Relaxed structures: Pnma Ca3SiO(100) on Fm-3m Mg2Si(110)

1 cell of Ca3SiO(100) on 2 of Mg2Si(110), with [001] along [001]; the film is strained by −4.6% and −5.0% in the plane and +2.4% along its normal. The learned potential PET-MAD placed the film on the substrate, for up to three pairs of terminations. DFT then relaxed up to 6 Å on each side of the interface, with the rest of the substrate held and the rest of the film rigid, and the same atoms of each slab alone.

The interface (42 Ca, 40 Mg, 14 O and 34 Si atoms), relaxed in r2SCAN+rVV10:
130
Lattice="0 6.3218 0 -8.9404 0 0 0 0 60.48" pbc="T T F"
Si -6.707 3.16 7.802
Si -2.237 3.16 7.802
Mg -4.471 1.705 7.917
Mg -0.001 1.705 7.917
Mg -4.471 4.61 7.922
Mg -0.001 4.61 7.922
Si -8.939 0.001 10.018
Si -4.469 0.001 10.018
Mg -6.704 1.607 10.039
Mg -2.234 1.607 10.039
Mg -6.704 4.716 10.04
Mg -2.233 4.716 10.04
Mg -4.47 1.58 12.292
Mg 0 1.58 12.292
Si -6.705 3.161 12.292
Si -2.235 3.161 12.292
Mg -4.47 4.741 12.292
Mg 0 4.741 12.292
Si -4.47 0 14.527
Si 0 0 14.527
Mg -6.705 1.58 14.527
Mg -2.235 1.58 14.527
Mg -6.705 4.741 14.527
Mg -2.235 4.741 14.527
Mg -4.47 1.58 16.762
Mg 0 1.58 16.762
Si -6.705 3.161 16.762
Si -2.235 3.161 16.762
Mg -4.47 4.741 16.762
Mg 0 4.741 16.762
Si -4.47 0 18.997
Si 0 0 18.997
Mg -6.705 1.58 18.997
Mg -2.235 1.58 18.997
Mg -6.705 4.741 18.997
Mg -2.235 4.741 18.997
Mg -4.47 1.58 21.232
Mg 0 1.58 21.232
Si -6.705 3.161 21.232
Si -2.235 3.161 21.232
Mg -4.47 4.741 21.232
Mg 0 4.741 21.232
Si -4.472 0.006 23.443
Si -0.001 0.006 23.443
Mg -6.707 1.58 23.477
Mg -2.237 1.578 23.476
Mg -6.707 4.75 23.457
Mg -2.237 4.751 23.457
Mg -4.477 4.705 25.617
Mg 0 4.705 25.617
Mg -4.476 1.511 25.772
Mg 0 1.511 25.772
Si -6.708 3.114 25.756
Si -2.238 3.114 25.75
Mg -6.709 5.077 27.5
Mg -2.239 5.088 27.478
Si -4.472 0.032 27.982
Si -0.007 0.032 27.982
Mg -6.71 1.703 28.321
Mg -2.24 1.714 28.28
Ca -4.464 3.748 29.745
Ca -0.018 3.749 29.746
Ca -6.711 5.862 30.807
Ca -2.241 5.929 30.761
Si -6.711 2.603 31.12
Si -2.241 2.6 31.147
O -4.468 5.564 31.204
O -0.015 5.564 31.204
Ca -8.907 1.003 32.613
Ca -4.516 1.003 32.613
Ca -4.405 4.243 32.935
Ca -0.078 4.243 32.936
Ca -2.241 2.348 34.477
O -4.474 2.498 34.477
O -0.009 2.498 34.478
Ca -6.712 2.61 34.46
Si -6.712 5.7 34.503
Si -2.242 5.678 34.576
Ca -8.812 0.883 36.132
Ca -4.608 0.885 36.131
Ca -4.341 4.044 36.218
Ca -0.142 4.048 36.217
Si -6.716 2.486 37.848
Si -2.246 2.527 37.895
Ca -6.713 5.481 37.877
O -4.482 5.668 37.871
O -0.01 5.667 37.872
Ca -2.247 5.854 37.868
Ca -8.818 0.966 39.531
Ca -4.618 0.971 39.531
Ca -4.348 4.127 39.612
Ca -0.144 4.13 39.612
Si -6.716 5.687 41.247
Ca -2.242 2.32 41.261
O -4.48 2.506 41.269
O -0.011 2.507 41.268
Ca -6.717 2.693 41.278
Si -2.245 5.647 41.29
Ca -8.812 0.883 42.926
Ca -4.608 0.885 42.925
Ca -4.341 4.044 43.011
Ca -0.142 4.048 43.011
Si -6.716 2.486 44.642
Si -2.246 2.527 44.689
Ca -6.713 5.481 44.671
O -4.482 5.668 44.665
O -0.01 5.667 44.666
Ca -2.247 5.854 44.662
Ca -8.818 0.966 46.325
Ca -4.618 0.971 46.324
Ca -4.348 4.127 46.406
Ca -0.144 4.13 46.405
O -4.488 2.51 48.043
O -0.011 2.51 48.042
Si -2.249 5.637 48.028
Si -6.719 5.668 47.955
Ca -2.248 2.397 48.076
Ca -6.718 2.662 48.051
Ca -8.881 0.783 49.618
Ca -4.556 0.783 49.618
Ca -4.449 4.049 49.886
Ca -0.049 4.049 49.885
Si -6.72 2.449 51.18
Si -2.251 2.425 51.203
O -4.503 5.84 51.547
O -0.002 5.84 51.548
Ca -2.252 5.493 51.749
Ca -6.722 5.409 51.845
Ca -4.495 1.527 52.725
Ca -0.006 1.527 52.725

The strained slab of Pnma Ca3SiO(100) alone (42 Ca, 14 O and 14 Si atoms), relaxed in r2SCAN+rVV10:
70
Lattice="0 6.3218 0 -8.9404 0 0 0 0 36" pbc="T T F"
Ca -4.471 3.449 6.54
Ca -0.017 3.449 6.539
Ca -6.715 5.823 7.54
Ca -2.244 5.892 7.489
O -4.469 5.454 7.717
O -0.019 5.454 7.717
Si -2.244 2.541 8.068
Si -6.714 2.559 8.052
Ca -8.912 0.932 9.397
Ca -4.516 0.932 9.396
Ca -4.417 4.199 9.637
Ca -0.07 4.199 9.636
Ca -2.242 2.343 11.217
O -4.475 2.477 11.217
O -0.01 2.477 11.218
Ca -6.713 2.592 11.205
Si -6.713 5.679 11.213
Si -2.243 5.648 11.281
Ca -8.812 0.862 12.863
Ca -4.608 0.864 12.861
Ca -4.342 4.022 12.948
Ca -0.142 4.027 12.948
Si -6.716 2.465 14.579
Si -2.246 2.505 14.626
Ca -6.713 5.46 14.608
O -4.482 5.646 14.602
O -0.01 5.646 14.602
Ca -2.247 5.832 14.599
Ca -8.818 0.945 16.262
Ca -4.618 0.949 16.261
Ca -4.348 4.106 16.343
Ca -0.144 4.108 16.342
Ca -2.243 2.299 17.992
O -4.48 2.485 17.999
O -0.011 2.485 17.999
Ca -6.717 2.671 18.008
Si -2.246 5.626 18.02
Si -6.716 5.666 17.978
Ca -8.812 0.862 19.656
Ca -4.608 0.864 19.655
Ca -4.342 4.022 19.742
Ca -0.142 4.027 19.741
Si -6.716 2.465 21.372
Si -2.246 2.505 21.419
Ca -6.713 5.46 21.401
O -4.482 5.646 21.395
O -0.01 5.646 21.396
Ca -2.247 5.832 21.392
Ca -8.818 0.945 23.055
Ca -4.618 0.949 23.055
Ca -4.348 4.106 23.136
Ca -0.144 4.108 23.136
Si -6.719 5.646 24.686
Ca -2.248 2.376 24.807
O -4.488 2.489 24.774
O -0.011 2.489 24.773
Ca -6.718 2.641 24.781
Si -2.249 5.616 24.758
Ca -8.881 0.762 26.348
Ca -4.556 0.762 26.348
Ca -4.449 4.028 26.617
Ca -0.049 4.027 26.616
Si -6.72 2.428 27.91
Si -2.251 2.404 27.933
O -4.503 5.819 28.277
O -0.002 5.819 28.278
Ca -2.252 5.471 28.48
Ca -6.722 5.388 28.575
Ca -4.495 1.506 29.455
Ca -0.006 1.505 29.455

The interface (42 Ca, 40 Mg, 14 O and 34 Si atoms), relaxed in r2SCAN+rVV10:
130
Lattice="0 6.3218 0 -8.9404 0 0 0 0 60.48" pbc="T T F"
Si -6.707 3.16 7.79
Si -2.237 3.16 7.79
Mg -4.471 1.705 7.905
Mg -0.001 1.705 7.905
Mg -4.471 4.61 7.91
Mg -0.001 4.61 7.91
Si -8.939 0.001 10.007
Si -4.469 0.001 10.007
Mg -6.704 1.607 10.028
Mg -2.234 1.607 10.028
Mg -6.704 4.716 10.029
Mg -2.233 4.716 10.029
Mg -4.47 1.58 12.28
Mg 0 1.58 12.28
Si -6.705 3.161 12.28
Si -2.235 3.161 12.28
Mg -4.47 4.741 12.28
Mg 0 4.741 12.28
Si -4.47 0 14.516
Si 0 0 14.516
Mg -6.705 1.58 14.516
Mg -2.235 1.58 14.516
Mg -6.705 4.741 14.516
Mg -2.235 4.741 14.516
Mg -4.47 1.58 16.751
Mg 0 1.58 16.751
Si -6.705 3.161 16.751
Si -2.235 3.161 16.751
Mg -4.47 4.741 16.751
Mg 0 4.741 16.751
Si -4.47 0 18.986
Si 0 0 18.986
Mg -6.705 1.58 18.986
Mg -2.235 1.58 18.986
Mg -6.705 4.741 18.986
Mg -2.235 4.741 18.986
Mg -4.47 1.58 21.221
Mg 0 1.58 21.221
Si -6.705 3.161 21.221
Si -2.235 3.161 21.221
Mg -4.47 4.741 21.221
Mg 0 4.741 21.221
Mg -6.706 1.572 23.446
Mg -2.236 1.571 23.446
Si -4.471 6.316 23.432
Si 0 6.316 23.432
Mg -6.706 4.742 23.466
Mg -2.236 4.743 23.466
Mg -8.939 1.615 25.607
Mg -4.473 1.615 25.607
Si -6.706 3.207 25.745
Si -2.236 3.206 25.74
Mg -8.939 4.81 25.762
Mg -4.473 4.81 25.762
Mg -6.707 1.242 27.486
Mg -2.236 1.236 27.475
Si -4.47 6.288 27.972
Si -0.003 6.288 27.972
Mg -6.706 4.618 28.303
Mg -2.236 4.609 28.274
Ca -4.464 2.578 29.731
Ca -0.008 2.578 29.731
Ca -6.706 0.446 30.792
Ca -2.235 0.393 30.76
Si -6.706 3.722 31.127
Si -2.236 3.724 31.136
O -4.465 0.758 31.195
O -0.006 0.758 31.194
Ca -8.908 5.346 32.643
Ca -4.503 5.345 32.642
Ca -4.404 2.104 32.9
Ca -0.067 2.105 32.899
Ca -6.705 3.73 34.448
Si -6.706 0.614 34.525
Si -2.235 0.631 34.541
O -4.468 3.817 34.48
O -0.001 3.817 34.479
Ca -2.235 3.98 34.494
Ca -4.335 2.2 36.132
Ca -0.131 2.202 36.131
Ca -8.805 5.36 36.217
Ca -4.605 5.364 36.217
Si -2.24 3.802 37.848
Ca -2.236 0.475 37.877
O -4.474 0.662 37.872
O -0.005 0.662 37.871
Ca -6.711 0.849 37.868
Si -6.71 3.843 37.895
Ca -4.341 2.283 39.531
Ca -0.141 2.287 39.53
Ca -8.811 5.444 39.612
Ca -4.607 5.446 39.611
Si -2.239 0.682 41.247
Si -6.709 0.642 41.29
Ca -6.706 3.636 41.261
O -4.475 3.823 41.268
O -0.003 3.823 41.268
Ca -2.24 4.009 41.278
Ca -4.335 2.2 42.926
Ca -0.131 2.202 42.924
Ca -8.805 5.36 43.011
Ca -4.605 5.364 43.011
Si -2.24 3.802 44.642
Ca -2.236 0.475 44.671
O -4.474 0.662 44.665
O -0.005 0.662 44.665
Ca -6.711 0.849 44.662
Si -6.71 3.843 44.689
Ca -4.341 2.283 46.325
Ca -0.141 2.287 46.324
Ca -8.811 5.444 46.406
Ca -4.607 5.446 46.405
Si -6.712 0.677 47.988
Si -2.242 0.704 48.001
Ca -6.711 3.665 48.045
O -4.48 3.832 48.042
O -0.007 3.832 48.043
Ca -2.242 3.921 48.083
Ca -8.882 5.533 49.649
Ca -4.545 5.532 49.649
Ca -4.442 2.262 49.856
Ca -0.04 2.262 49.856
Si -6.712 3.87 51.185
Si -2.244 3.893 51.2
O -4.493 0.478 51.566
O -0.001 0.479 51.566
Ca -2.244 0.846 51.782
Ca -6.714 0.916 51.848
Ca -4.487 4.787 52.733
Ca 0 4.787 52.733

The strained slab of Pnma Ca3SiO(100) alone (42 Ca, 14 O and 14 Si atoms), relaxed in r2SCAN+rVV10:
70
Lattice="0 6.3218 0 -8.9404 0 0 0 0 36" pbc="T T F"
Ca -4.46 2.889 6.531
Ca -0.006 2.889 6.531
Ca -2.233 0.439 7.491
Ca -6.703 0.494 7.518
O -4.462 0.879 7.706
O -0.004 0.879 7.706
Si -6.703 3.778 8.053
Si -2.233 3.794 8.065
Ca -8.902 5.411 9.421
Ca -4.503 5.411 9.421
Ca -4.412 2.143 9.609
Ca -0.052 2.143 9.608
Si -6.702 0.64 11.238
Si -2.231 0.666 11.247
Ca -6.701 3.75 11.198
O -8.937 3.841 11.218
O -4.466 3.841 11.219
Ca -2.232 3.99 11.225
Ca -4.33 2.224 12.863
Ca -0.126 2.226 12.862
Ca -8.8 5.384 12.949
Ca -4.6 5.388 12.948
Ca -2.231 0.499 14.608
O -4.469 0.686 14.603
O 0 0.686 14.602
Ca -6.706 0.873 14.599
Si -2.235 3.826 14.579
Si -6.705 3.867 14.626
Ca -4.336 2.307 16.262
Ca -0.136 2.311 16.261
Ca -8.806 5.468 16.343
Ca -4.603 5.47 16.343
Si -6.704 0.666 18.021
Si -2.234 0.706 17.978
Ca -6.701 3.66 17.992
O -8.939 3.847 18
O -4.47 3.847 17.999
Ca -2.236 4.033 18.009
Ca -4.33 2.224 19.657
Ca -0.126 2.226 19.655
Ca -8.8 5.384 19.742
Ca -4.6 5.388 19.742
Ca -2.231 0.499 21.402
O -4.469 0.686 21.396
O 0 0.686 21.396
Ca -6.706 0.873 21.393
Si -2.235 3.826 21.373
Si -6.705 3.867 21.42
Ca -4.336 2.307 23.056
Ca -0.136 2.311 23.055
Ca -8.806 5.468 23.137
Ca -4.603 5.47 23.136
Si -6.707 0.701 24.719
Si -2.237 0.728 24.732
Ca -6.707 3.689 24.776
O -4.475 3.856 24.773
Ca -2.237 3.945 24.814
O -0.002 3.856 24.774
Ca -8.877 5.557 26.38
Ca -4.54 5.556 26.38
Ca -4.437 2.286 26.587
Ca -0.035 2.287 26.588
Si -6.707 3.894 27.916
Si -2.239 3.917 27.931
O -8.937 0.503 28.297
O -4.488 0.502 28.297
Ca -2.24 0.87 28.514
Ca -6.71 0.94 28.579
Ca -8.935 4.811 29.464
Ca -4.482 4.811 29.464

The interface (42 Ca, 40 Mg, 14 O and 34 Si atoms), relaxed in r2SCAN+rVV10:
130
Lattice="0 6.3218 0 -8.9404 0 0 0 0 60.48" pbc="T T F"
Si -6.707 3.16 7.585
Si -2.237 3.16 7.585
Mg -4.471 1.705 7.7
Mg -0.001 1.705 7.7
Mg -4.471 4.61 7.705
Mg -0.001 4.61 7.705
Si -8.939 0.001 9.802
Si -4.469 0.001 9.802
Mg -6.704 1.607 9.823
Mg -2.234 1.607 9.823
Mg -6.704 4.716 9.824
Mg -2.233 4.716 9.824
Mg -4.47 1.58 12.075
Mg 0 1.58 12.075
Si -6.705 3.161 12.075
Si -2.235 3.161 12.075
Mg -4.47 4.741 12.075
Mg 0 4.741 12.075
Si -4.47 0 14.31
Si 0 0 14.31
Mg -6.705 1.58 14.31
Mg -2.235 1.58 14.31
Mg -6.705 4.741 14.31
Mg -2.235 4.741 14.31
Mg -4.47 1.58 16.545
Mg 0 1.58 16.545
Si -6.705 3.161 16.545
Si -2.235 3.161 16.545
Mg -4.47 4.741 16.545
Mg 0 4.741 16.545
Si -4.47 0 18.78
Si 0 0 18.78
Mg -6.705 1.58 18.78
Mg -2.235 1.58 18.78
Mg -6.705 4.741 18.78
Mg -2.235 4.741 18.78
Mg -4.47 1.58 21.015
Mg 0 1.58 21.015
Si -6.705 3.161 21.015
Si -2.235 3.161 21.015
Mg -4.47 4.741 21.015
Mg 0 4.741 21.015
Si 0 0.001 23.236
Si -4.47 6.32 23.237
Mg -6.699 1.574 23.25
Mg -2.241 1.574 23.251
Mg -6.71 4.746 23.251
Mg -2.23 4.747 23.25
Mg -8.938 1.518 25.483
Mg -4.471 1.584 25.512
Si -6.705 3.159 25.513
Si -2.235 3.16 25.51
Mg 0 4.734 25.507
Mg -4.469 4.801 25.484
Mg -6.829 1.547 27.707
Mg -2.111 1.544 27.691
Mg -6.586 4.778 27.69
Mg -2.352 4.779 27.693
Si -4.469 0.095 27.777
Si 0 6.225 27.768
Ca -4.459 2.32 29.928
Ca -8.935 4.041 29.949
Ca -2.221 0.021 30.835
Ca -6.676 6.295 30.839
O -4.451 0.219 31.301
O -8.924 6.092 31.3
Si -6.689 3.169 31.416
Si -2.222 3.155 31.428
Ca -8.882 1.524 32.797
Ca -4.413 4.81 32.832
Ca -4.51 1.516 33.049
Ca -0.039 4.822 33.08
Ca -2.221 3.035 34.652
O -8.929 3.126 34.661
O -4.457 3.179 34.663
Ca -6.693 3.287 34.665
Si -6.697 6.32 34.699
Si -2.231 6.302 34.726
Ca -8.794 1.537 36.307
Ca -4.59 1.539 36.306
Ca -4.324 4.697 36.393
Ca -0.124 4.701 36.392
Ca -2.229 0.185 38.043
Si -6.699 3.139 38.023
O -8.933 6.32 38.047
O -4.464 6.321 38.046
Si -2.228 3.18 38.07
Ca -6.695 6.134 38.052
Ca -8.8 1.619 39.706
Ca -4.6 1.624 39.705
Ca -4.33 4.781 39.787
Ca -0.126 4.783 39.787
Si -6.698 0.019 41.422
Ca -2.225 2.974 41.436
O -8.934 3.16 41.443
O -4.462 3.16 41.444
Ca -6.699 3.346 41.453
Si -2.228 6.301 41.465
Ca -8.794 1.537 43.101
Ca -4.59 1.539 43.099
Ca -4.324 4.697 43.186
Ca -0.124 4.701 43.186
Ca -2.229 0.185 44.837
Si -6.699 3.139 44.817
Ca -6.695 6.134 44.846
O -8.933 6.32 44.84
O -4.464 6.321 44.84
Si -2.228 3.18 44.864
Ca -8.8 1.619 46.5
Ca -4.6 1.624 46.499
Ca -4.33 4.781 46.581
Ca -0.126 4.783 46.58
Si -6.694 0.02 48.168
Ca -2.232 3.017 48.226
O -4.47 3.146 48.211
O -8.939 3.185 48.211
Ca -6.705 3.296 48.235
Si -2.228 6.31 48.198
Ca -8.877 1.506 49.799
Ca -4.409 4.795 49.827
Ca -4.525 1.534 50.012
Ca -0.056 4.769 50.056
Si -2.243 3.137 51.353
Si -6.71 3.168 51.352
O -0.005 0.304 51.742
O -4.477 5.997 51.757
Ca -2.25 0.04 51.922
Ca -6.712 6.281 51.925
Ca -8.939 2.342 52.9
Ca -4.468 3.96 52.91

The strained slab of Pnma Ca3SiO(100) alone (42 Ca, 14 O and 14 Si atoms), relaxed in r2SCAN+rVV10:
70
Lattice="0 6.3218 0 -8.9404 0 0 0 0 36" pbc="T T F"
Ca -4.462 2.337 6.523
Ca -8.931 3.99 6.532
Ca -2.216 0.025 7.566
Ca -6.681 6.283 7.571
O -4.453 0.305 7.697
O -8.925 6.02 7.708
Si -6.685 3.173 8.066
Si -2.22 3.152 8.068
Ca -8.878 1.55 9.392
Ca -4.409 4.778 9.428
Ca -4.507 1.52 9.609
Ca -0.037 4.811 9.636
Si -6.695 0.006 11.217
Ca -2.219 3.036 11.21
O -8.927 3.128 11.225
O -4.455 3.175 11.226
Ca -6.691 3.286 11.22
Si -2.23 6.297 11.243
Ca -8.791 1.535 12.863
Ca -4.588 1.537 12.862
Ca -4.321 4.696 12.949
Ca -0.121 4.7 12.948
Ca -2.227 0.184 14.599
Si -6.696 3.138 14.579
Si -2.226 3.179 14.626
Ca -6.692 6.133 14.608
O -8.93 6.319 14.603
O -4.461 6.32 14.602
Ca -8.798 1.618 16.262
Ca -4.598 1.623 16.261
Ca -4.327 4.779 16.343
Ca -0.124 4.782 16.343
Si -6.695 0.018 17.978
Ca -2.222 2.972 17.992
O -8.931 3.159 17.999
O -4.46 3.158 18
Ca -6.697 3.345 18.009
Si -2.225 6.299 18.021
Ca -8.791 1.535 19.657
Ca -4.588 1.537 19.655
Ca -4.321 4.696 19.742
Ca -0.121 4.7 19.742
Ca -2.227 0.184 21.393
Si -6.696 3.138 21.373
Si -2.226 3.179 21.42
Ca -6.692 6.133 21.402
O -8.93 6.319 21.396
O -4.461 6.32 21.396
Ca -8.798 1.618 23.056
Ca -4.598 1.623 23.055
Ca -4.327 4.779 23.137
Ca -0.124 4.782 23.136
Si -6.691 0.019 24.724
Ca -2.229 3.016 24.782
O -4.468 3.144 24.767
O -8.937 3.184 24.767
Ca -6.702 3.294 24.791
Si -2.225 6.309 24.754
Ca -8.874 1.504 26.355
Ca -4.406 4.794 26.383
Ca -4.522 1.533 26.568
Ca -0.054 4.768 26.612
Si -2.241 3.136 27.909
Si -6.708 3.166 27.908
O -0.003 0.302 28.298
O -4.475 5.996 28.313
Ca -2.247 0.039 28.478
Ca -6.71 6.279 28.481
Ca -8.936 2.341 29.456
Ca -4.465 3.959 29.466
